Relaxed structures from a DFT study of these cases:
- Ru in place of one W atom in the top plane of the W(110) surface
- Ru in place of one W atom 2.2 Å below the W(110) surface
- Ru in place of one W atom 4.4 Å below the W(110) surface

They can include metastable forms, forms that only their symmetry keeps from distorting, and reference structures, such as a clean host or a free molecule. Many lattices were held, and may come from another functional. Learned potentials proposed many of the starting structures, and made any amorphous part.

A slab (1 Ru and 47 W atoms), relaxed in rev-vdW-DF2 with the first 16 atoms held:
48
Lattice="7.7703 0 0 -2.5901 7.3259 0 0 0 24.7" pbc="T T F"
W 0 0 5.5
W 2.59 0.916 5.5
W 5.18 1.831 5.5
W 0 2.747 5.5
W 2.59 3.663 5.5
W 5.18 4.579 5.5
W 0 5.494 5.5
W 2.59 6.41 5.5
W 3.885 0 7.743
W 6.475 0.916 7.743
W 1.295 1.831 7.743
W 3.885 2.747 7.743
W -1.295 3.663 7.743
W 1.295 4.579 7.743
W 3.885 5.494 7.743
W -1.295 6.41 7.743
W 0 0 9.991
W 2.591 0.917 9.987
W 5.18 1.832 9.989
W 0 2.747 9.988
W 2.591 3.663 9.989
W 5.18 4.578 9.987
W 0 5.494 9.991
W 2.59 6.41 9.988
W 6.472 0.918 12.225
W 1.295 1.83 12.229
W 3.885 2.747 12.233
W -1.295 3.665 12.229
W 1.299 4.576 12.225
W 3.887 5.495 12.229
W -1.295 6.41 12.234
W 1.294 7.325 12.229
W 7.759 0.008 14.469
W 2.583 0.905 14.486
W 5.18 1.832 14.487
W 0 2.747 14.485
W 2.591 3.663 14.487
W 5.188 4.59 14.486
W 0.012 5.486 14.469
W 2.59 6.41 14.485
W 3.897 0.004 16.647
W 6.471 0.92 16.635
W 1.295 1.844 16.647
W 3.886 2.748 16.643
W 6.477 3.652 16.647
W 1.3 4.576 16.635
W 3.875 5.492 16.647
Ru -1.294 6.412 16.562

A slab (1 Ru and 47 W atoms), relaxed in rev-vdW-DF2 with the first 16 atoms held:
48
Lattice="7.7703 0 0 -2.5901 7.3259 0 0 0 24.7" pbc="T T F"
W 0 0 5.5
W 2.59 0.916 5.5
W 5.18 1.831 5.5
W 0 2.747 5.5
W 2.59 3.663 5.5
W 5.18 4.579 5.5
W 0 5.494 5.5
W 2.59 6.41 5.5
W 3.885 0 7.743
W 6.475 0.916 7.743
W 1.295 1.831 7.743
W 3.885 2.747 7.743
W -1.295 3.663 7.743
W 1.295 4.579 7.743
W 3.885 5.494 7.743
W -1.295 6.41 7.743
W 2.59 0.916 10
W 5.181 1.833 9.989
W 0.003 2.745 9.981
W 2.591 3.664 9.989
W 5.18 4.579 9.991
W -0.001 5.493 9.989
W 2.587 6.412 9.981
W 5.179 7.324 9.989
W 3.886 0 12.226
W 6.475 0.916 12.227
W 1.295 1.832 12.226
W 3.895 2.761 12.242
W -1.288 3.658 12.214
W 1.295 4.579 12.227
W 3.879 5.499 12.214
W -1.305 6.396 12.242
Ru 5.18 4.58 14.441
W -0.001 0.004 14.481
W 2.59 0.916 14.464
W 5.182 1.828 14.481
W -0.027 2.767 14.473
W 2.587 3.663 14.481
W 0.004 5.494 14.481
W 2.618 6.391 14.473
W 3.883 0.001 16.63
W 6.475 0.916 16.637
W 1.297 1.83 16.63
W 3.902 2.771 16.599
W 1.295 4.579 16.637
W -1.312 6.386 16.599
W -1.27 3.645 16.66
W 3.861 5.512 16.66

A slab (1 Ru and 47 W atoms), relaxed in rev-vdW-DF2 with the first 16 atoms held:
48
Lattice="7.7703 0 0 -2.5901 7.3259 0 0 0 24.7" pbc="T T F"
W 0 0 5.5
W 2.59 0.916 5.5
W 5.18 1.831 5.5
W 0 2.747 5.5
W 2.59 3.663 5.5
W 5.18 4.579 5.5
W 0 5.494 5.5
W 2.59 6.41 5.5
W 3.885 0 7.743
W 6.475 0.916 7.743
W 1.295 1.831 7.743
W 3.885 2.747 7.743
W -1.295 3.663 7.743
W 1.295 4.579 7.743
W 3.885 5.494 7.743
W -1.295 6.41 7.743
W 7.763 0.005 9.976
W 2.58 0.901 10.002
W 5.18 1.832 9.986
W 0 2.747 9.987
W 2.59 3.663 9.986
W 5.191 4.593 10.002
W 0.007 5.489 9.976
W 2.59 6.41 9.987
W 3.897 0.003 12.221
W 6.495 0.902 12.218
W 1.294 1.844 12.221
W 3.885 2.747 12.218
W 6.476 3.651 12.221
W 1.276 4.592 12.218
W 3.874 5.491 12.221
Ru -1.295 6.41 12.224
W 2.58 0.901 14.446
W 5.191 4.593 14.446
W 7.765 0.003 14.482
W 5.181 1.831 14.469
W 0 2.747 14.464
W 2.589 3.663 14.469
W 0.005 5.491 14.482
W 2.59 6.41 14.464
W 6.474 0.916 16.642
W 1.293 1.827 16.627
W 3.885 2.747 16.611
W -1.293 3.666 16.627
W 1.297 4.577 16.642
W 3.888 5.498 16.627
W -1.295 6.41 16.63
W 1.292 7.322 16.627
